Relaxed crystal structures

Sc2NSe (R-3m), relaxed in r2SCAN:
{"group": "R-3m", "cell": {"a": 3.43, "c": 18.129}, "sites": [["N", "3a", 0, 0, 0], ["Se", "3b", 0, 0, 0.5], ["Sc", "6c", 0, 0, 0.269]]}

Sc3O2Se2 (R-3m), relaxed in r2SCAN:
{"group": "R-3m", "cell": {"a": 3.639, "c": 29.497}, "sites": [["Sc", "3a", 0, 0, 0], ["Sc", "6c", 0, 0, 0.1237], ["O", "6c", 0, 0, 0.195], ["Se", "6c", 0, 0, 0.3903]]}

Sc5NSe5 (C2/m), relaxed in PBEsol:
{"group": "C2/m", "cell": {"a": 11.404, "b": 5.38, "c": 7.359, "beta": 107.54}, "sites": [["Sc", "2a", 0, 0, 0], ["Sc", "4i", 0.3594, 0, 0.6397], ["Sc", "4i", 0.3558, 0, 0.2229], ["Se", "2b", 0, 0.5, 0], ["N", "2d", 0, 0.5, 0.5], ["Se", "4i", 0.1584, 0, 0.3479], ["Se", "4i", 0.1801, 0, 0.8438]]}

Sc3CSe2 (P-3m1), relaxed in r2SCAN:
{"group": "P-3m1", "cell": {"a": 3.599, "c": 9.433}, "sites": [["C", "1a", 0, 0, 0], ["Sc", "2d", "1/3", "2/3", 0.1235], ["Se", "2d", "1/3", "2/3", 0.6774], ["Sc", "1b", 0, 0, 0.5]]}

Sc6Ge2CSe3 (C2/m), relaxed in r2SCAN:
{"group": "C2/m", "cell": {"a": 6.568, "b": 11.364, "c": 6.638, "beta": 109.28}, "sites": [["Sc", "4i", 0.23, 0, 0.7795], ["Sc", "8j", 0.2759, 0.3483, 0.7825], ["C", "2a", 0, 0, 0], ["Ge", "4g", 0, 0.3336, 0], ["Se", "2d", 0, 0.5, 0.5], ["Se", "4h", 0, 0.1705, 0.5]]}

ScHSe (P-6m2), relaxed in PBEsol:
{"group": "P-6m2", "cell": {"a": 3.567, "c": 3.641}, "sites": [["Sc", "1a", 0, 0, 0], ["H", "1c", "1/3", "2/3", 0], ["Se", "1f", "2/3", "1/3", 0.5]]}

CoSc5Se5 (C2/m), relaxed in PBEsol:
{"group": "C2/m", "cell": {"a": 11.975, "b": 5.365, "c": 7.488, "beta": 108.36}, "sites": [["Sc", "2a", 0, 0, 0], ["Sc", "4i", 0.3427, 0, 0.6774], ["Sc", "4i", 0.3485, 0, 0.1582], ["Co", "2b", 0, 0.5, 0], ["Se", "2d", 0, 0.5, 0.5], ["Se", "4i", 0.1766, 0, 0.3324], ["Se", "4i", 0.1675, 0, 0.8316]]}

Sc2GeC (P63/mmc), relaxed in r2SCAN:
{"group": "P6_3/mmc", "cell": {"a": 3.318, "c": 13.973}, "sites": [["Sc", "4f", "1/3", "2/3", 0.5882], ["C", "2a", 0, 0, 0], ["Ge", "2c", "1/3", "2/3", 0.25]]}

Sc6GeC2Se3 (C2/m), relaxed in r2SCAN:
{"group": "C2/m", "cell": {"a": 6.323, "b": 10.942, "c": 6.559, "beta": 108.85}, "sites": [["Sc", "4i", 0.2941, 0, 0.7954], ["Sc", "8j", 0.2493, 0.3185, 0.7921], ["C", "4g", 0, 0.3332, 0], ["Ge", "2a", 0, 0, 0], ["Se", "2d", 0, 0.5, 0.5], ["Se", "4h", 0, 0.1603, 0.5]]}

Sc2CSe (P63/mmc), relaxed in r2SCAN:
{"group": "P6_3/mmc", "cell": {"a": 3.508, "c": 24.547}, "sites": [["Se", "2a", 0, 0, 0], ["Sc", "4f", "1/3", "2/3", 0.0755], ["C", "4f", "1/3", "2/3", 0.6249], ["Sc", "4e", 0, 0, 0.174], ["Se", "2c", "1/3", "2/3", 0.25]]}

Sc2CSe (Fd-3m), relaxed in r2SCAN:
{"group": "Fd-3m", "origin": 2, "cell": {"a": 10.146}, "sites": [["C", "16c", 0, 0, 0], ["Se", "16d", 0.5, 0.5, 0.5], ["Sc", "32e", 0.2337, 0.2337, 0.2337]]}
